Tl2PdF3Br (Amm2)

Tl2PdF3Br was derived from Rb2PdF3Br (Amm2; itself a constructed crystal) by replacing Rb by Tl.

How was it computed?
HSE06: hybrid DFT, gave the structure
r2SCAN: meta-GGA DFT, relaxed for itself
r2SCAN+SOC: meta-GGA DFT, relaxed for itself

Computing times, on virtual CPUs of a shared AMD EPYC server
Method | k-points | One run
HSE06 | 7×4×4 | 86 s on 2 CPUs
r2SCAN | 7×4×4 | 40 s on 1 CPU
r2SCAN+SOC | 7×4×4 | 75 s on 1 CPU
r2SCAN0 | 4×3×3 | 2 min on 1 CPU
One run is the wall time to compute the 7-atom cell from scratch, at fixed geometry with those k-points, plus any analysis of its bands, orbitals and charges, which differs between methods. Semilocal runs correct the energies, forces and stresses of r2SCAN0 for a coarse k-mesh, and a single run's time leaves them out.

The formation energy's elemental references include the Br2 molecule.

What does the calculation predict?
Band gap (eV): HSE06 gives 2.94, r2SCAN gives 1.50, r2SCAN+SOC gives 1.41
Formation energy (eV/atom): HSE06 gives −1.455, r2SCAN gives −1.511, r2SCAN+SOC gives −1.455
Volume per atom (Å³): HSE06 gives 23.87, r2SCAN gives 22.06, r2SCAN+SOC gives 22.03
Harmonic-mean electron mass (m_e): r2SCAN gives 0.929, r2SCAN+SOC gives 0.913

r2SCAN0 typically makes a semiconductor's gap 0.7 eV too wide. The hybrid r2SCAN0 in a DFT program disagrees on the band gap, giving 3.81 eV. PBEsol+DMFT in the program w2dynamics has no result, as its Monte Carlo chains stayed in different states.

What is known of its stability?
At 0 K, HSE06 finds no imaginary vibration at the zone centre, though the machine-learned potential SevenNet-l3i5 finds it unstable, with imaginary vibration in a supercell of 56 atoms (down to 56i cm⁻¹).

Where are the atoms?
data_Tl2PdF3Br
_symmetry_space_group_name_H-M 'Amm2'
_symmetry_Int_Tables_number 38
_cell_length_a 3.908
_cell_length_b 10.064
_cell_length_c 8.497
_cell_angle_alpha 90
_cell_angle_beta 90
_cell_angle_gamma 90
loop_
_atom_site_label
_atom_site_fract_x
_atom_site_fract_y
_atom_site_fract_z
F1 0.5 0 0.0437
F2 0.5 0.195 0.2749
Br1 0.5 0 0.5627
Tl1 0 0.2168 0.0031
Pd1 0.5 0 0.2801